Relaxed surfaces of Ni3Al6Cu6Au2Ag2 (I4/mmm)

Miller indices refer to the conventional cell with roughly a = 3.0 Å, c = 57.5 Å. A slab's termination, or an adsorbate's site, needn't be the most stable one. Unless it was free, the lattice is the bulk crystal's, which may come from another functional.

A (001) slab with Ag2 beyond the crystal's formula (4 Ag, 6 Al, 2 Au, 6 Cu and 3 Ni atoms), relaxed in r2SCAN:
21
Lattice="2.927 0 0 0 2.927 0 0 0 45.7143" pbc="T T F"
Ag 0 0 7.259
Ag 1.463 1.463 9.236
Au 0 0 11.35
Al 1.463 1.463 13.06
Ni 0 0 14.437
Al 1.463 1.463 15.842
Cu 0 0 17.283
Cu 1.463 1.463 18.656
Cu 0 0 20.032
Al 1.463 1.463 21.464
Ni 0 0 22.857
Al 1.463 1.463 24.25
Cu 0 0 25.683
Cu 1.463 1.463 27.058
Cu 0 0 28.431
Al 1.463 1.463 29.873
Ni 0 0 31.277
Al 1.463 1.463 32.655
Au 0 0 34.364
Ag 1.463 1.463 36.478
Ag 0 0 38.455

A (001) slab with Ag6Au2 beyond the crystal's formula (10 Ag, 12 Al, 6 Au, 12 Cu and 6 Ni atoms), relaxed in r2SCAN:
46
Lattice="4.1394 0 0 0 4.1394 0 0 0 49.9454" pbc="T T F"
Ag 0 0 7.271
Au 2.07 2.07 7.344
Ag 2.07 0 9.306
Ag 0 2.07 9.306
Ag 0 0 11.32
Ag 2.07 2.07 11.344
Au 2.07 0 13.45
Au 0 2.07 13.45
Al 0 0 15.163
Al 2.07 2.07 15.163
Ni 2.07 0 16.546
Ni 0 2.07 16.546
Al 0 0 17.954
Al 2.07 2.07 17.953
Cu 2.07 0 19.392
Cu 0 2.07 19.392
Cu 0 0 20.767
Cu 2.07 2.07 20.765
Cu 2.07 0 22.145
Cu 0 2.07 22.145
Al 0 0 23.577
Al 2.07 2.07 23.576
Ni 2.07 0 24.973
Ni 0 2.07 24.973
Al 0 0 26.369
Al 2.07 2.07 26.369
Cu 2.07 0 27.8
Cu 0 2.07 27.8
Cu 0 0 29.178
Cu 2.07 2.07 29.18
Cu 2.07 0 30.554
Cu 0 2.07 30.554
Al 0 0 31.991
Al 2.07 2.07 31.993
Ni 2.07 0 33.399
Ni 0 2.07 33.399
Al 0 0 34.782
Al 2.07 2.07 34.782
Au 2.07 0 36.496
Au 0 2.07 36.496
Ag 0 0 38.626
Ag 2.07 2.07 38.601
Ag 2.07 0 40.639
Ag 0 2.07 40.639
Au 2.07 2.07 42.602
Ag 0 0 42.674

A (001) slab with Al2Au2Ni beyond the crystal's formula (2 Ag, 8 Al, 4 Au, 6 Cu and 4 Ni atoms), relaxed in r2SCAN:
24
Lattice="2.927 0 0 0 2.927 0 0 0 49.3431" pbc="T T F"
Au 0 0 6.923
Al 1.463 1.463 8.596
Ni 0 0 10.025
Al 1.463 1.463 11.411
Cu 0 0 12.846
Cu 1.463 1.463 14.223
Cu 0 0 15.596
Al 1.463 1.463 17.035
Ni 0 0 18.441
Al 1.463 1.463 19.825
Au 0 0 21.539
Ag 1.463 1.463 23.658
Ag 0 0 25.685
Au 1.463 1.463 27.804
Al 0 0 29.518
Ni 1.463 1.463 30.902
Al 0 0 32.308
Cu 1.463 1.463 33.747
Cu 0 0 35.121
Cu 1.463 1.463 36.497
Al 0 0 37.933
Ni 1.463 1.463 39.318
Al 0 0 40.747
Au 1.463 1.463 42.42

A (001) slab (2 Ag, 6 Al, 2 Au, 6 Cu and 3 Ni atoms), relaxed in r2SCAN:
19
Lattice="2.927 0 0 0 2.927 0 0 0 41.6687" pbc="T T F"
Ag 0 0 7.232
Au 1.463 1.463 9.292
Al 0 0 11.029
Ni 1.463 1.463 12.419
Al 0 0 13.815
Cu 1.463 1.463 15.251
Cu 0 0 16.627
Cu 1.463 1.463 18.002
Al 0 0 19.442
Ni 1.463 1.463 20.834
Al 0 0 22.227
Cu 1.463 1.463 23.667
Cu 0 0 25.042
Cu 1.463 1.463 26.418
Al 0 0 27.854
Ni 1.463 1.463 29.25
Al 0 0 30.639
Au 1.463 1.463 32.377
Ag 0 0 34.437

A (001) slab with Al6Cu6Ni3 beyond the crystal's formula (6 Ag, 24 Al, 6 Au, 24 Cu and 12 Ni atoms), relaxed in r2SCAN:
72
Lattice="4.1394 0 0 0 4.1394 0 0 0 66.7291" pbc="T T F"
Ag 0 0 7.014
Au 2.07 2.07 7.285
Al 2.07 0 8.89
Al 0 2.07 8.89
Ni 0 0 10.289
Ni 2.07 2.07 10.337
Al 2.07 0 11.704
Al 0 2.07 11.704
Cu 0 0 13.139
Cu 2.07 2.07 13.132
Cu 2.07 0 14.518
Cu 0 2.07 14.518
Cu 0 0 15.9
Cu 2.07 2.07 15.896
Al 2.07 0 17.328
Al 0 2.07 17.328
Ni 0 0 18.731
Ni 2.07 2.07 18.73
Al 2.07 0 20.123
Al 0 2.07 20.123
Cu 0 0 21.552
Cu 2.07 2.07 21.554
Cu 2.07 0 22.929
Cu 0 2.07 22.929
Cu 0 0 24.303
Cu 2.07 2.07 24.305
Al 2.07 0 25.741
Al 0 2.07 25.741
Ni 0 0 27.145
Ni 2.07 2.07 27.145
Al 2.07 0 28.529
Al 0 2.07 28.529
Au 0 0 30.241
Au 2.07 2.07 30.241
Ag 2.07 0 32.355
Ag 0 2.07 32.355
Ag 0 0 34.374
Ag 2.07 2.07 34.374
Au 2.07 0 36.488
Au 0 2.07 36.488
Al 0 0 38.2
Al 2.07 2.07 38.2
Ni 2.07 0 39.584
Ni 0 2.07 39.584
Al 0 0 40.988
Al 2.07 2.07 40.988
Cu 2.07 0 42.426
Cu 0 2.07 42.425
Cu 0 0 43.8
Cu 2.07 2.07 43.8
Cu 2.07 0 45.178
Cu 0 2.07 45.175
Al 0 0 46.606
Al 2.07 2.07 46.606
Ni 2.07 0 47.999
Ni 0 2.07 47.999
Al 0 0 49.401
Al 2.07 2.07 49.401
Cu 2.07 0 50.829
Cu 0 2.07 50.834
Cu 0 0 52.211
Cu 2.07 2.07 52.211
Cu 2.07 0 53.59
Cu 0 2.07 53.597
Al 0 0 55.025
Al 2.07 2.07 55.025
Ni 2.07 0 56.44
Ni 0 2.07 56.392
Al 0 0 57.839
Al 2.07 2.07 57.839
Au 0 2.07 59.444
Ag 2.07 0 59.715
